Relaxed structures: Nb(110) on LaScO3(100) (orthorhombic perovskite structure)

The metal film is strained to fit the substrate, and the learned potential PET-MAD placed it. DFT then relaxed the substrate's upper half and the film's two nearest planes, with the rest of the film rigid.

The substrate's slab alone (8 La, 24 O and 8 Sc atoms), relaxed in r2SCAN+rVV10:
40
Lattice="0 5.6646 0 -8.0714 0 0 0 0 30.4594" pbc="T T F"
O -7.952 0.891 5.5
O -4.155 0.891 5.501
O -6.054 3.338 6.114
La -2.018 0.109 6.211
Sc -7.97 2.668 6.434
Sc -4.138 2.668 6.433
O -2.018 2.457 6.499
La -6.055 5.635 6.536
O -3.653 4.466 7.526
O -0.382 4.466 7.526
O -7.659 1.718 8.153
O -4.447 1.719 8.154
La -2.019 2.933 8.971
O -6.054 5.099 9.076
Sc -8.049 5.636 9.234
Sc -4.059 5.636 9.233
O -2.018 0.529 9.326
La -6.054 2.774 9.602
O -3.618 3.99 10.446
O -0.418 3.99 10.446
O -7.654 1.158 10.974
O -4.453 1.158 10.974
La -2.019 5.606 11.819
O -6.054 3.361 12.096
Sc -4.013 2.803 12.186
Sc -0.024 2.803 12.186
O -2.019 2.267 12.344
La -6.053 0.102 12.449
O -0.414 4.549 13.267
O -3.626 4.551 13.266
O -7.69 1.632 13.892
O -4.419 1.633 13.892
La -2.018 2.802 14.883
O -6.054 5.29 14.921
Sc -3.935 5.5 14.986
Sc -0.102 5.5 14.986
La -6.054 2.941 15.206
O -2.018 0.505 15.306
O -3.917 3.723 15.918
O -0.119 3.723 15.918

The strained film alone (24 Nb atoms), relaxed in r2SCAN+rVV10:
24
Lattice="0 5.6646 0 -8.0714 0 0 0 0 30.4594" pbc="T T F"
Nb -5.715 0.166 18.101
Nb -3.025 1.11 18.101
Nb -0.334 2.054 18.101
Nb -5.715 2.998 18.101
Nb -3.025 3.942 18.101
Nb -0.334 4.886 18.101
Nb -1.68 0.167 20.345
Nb -7.061 1.111 20.345
Nb -4.37 2.055 20.345
Nb -1.68 3 20.345
Nb -7.061 3.944 20.345
Nb -4.37 4.888 20.345
Nb -5.716 0.169 22.687
Nb -3.025 1.113 22.687
Nb -0.335 2.057 22.687
Nb -5.716 3.001 22.687
Nb -3.025 3.945 22.687
Nb -0.335 4.889 22.687
Nb -1.68 0.169 25.017
Nb -7.061 1.113 25.017
Nb -4.37 2.057 25.017
Nb -1.68 3.001 25.017
Nb -7.061 3.945 25.017
Nb -4.37 4.889 25.017
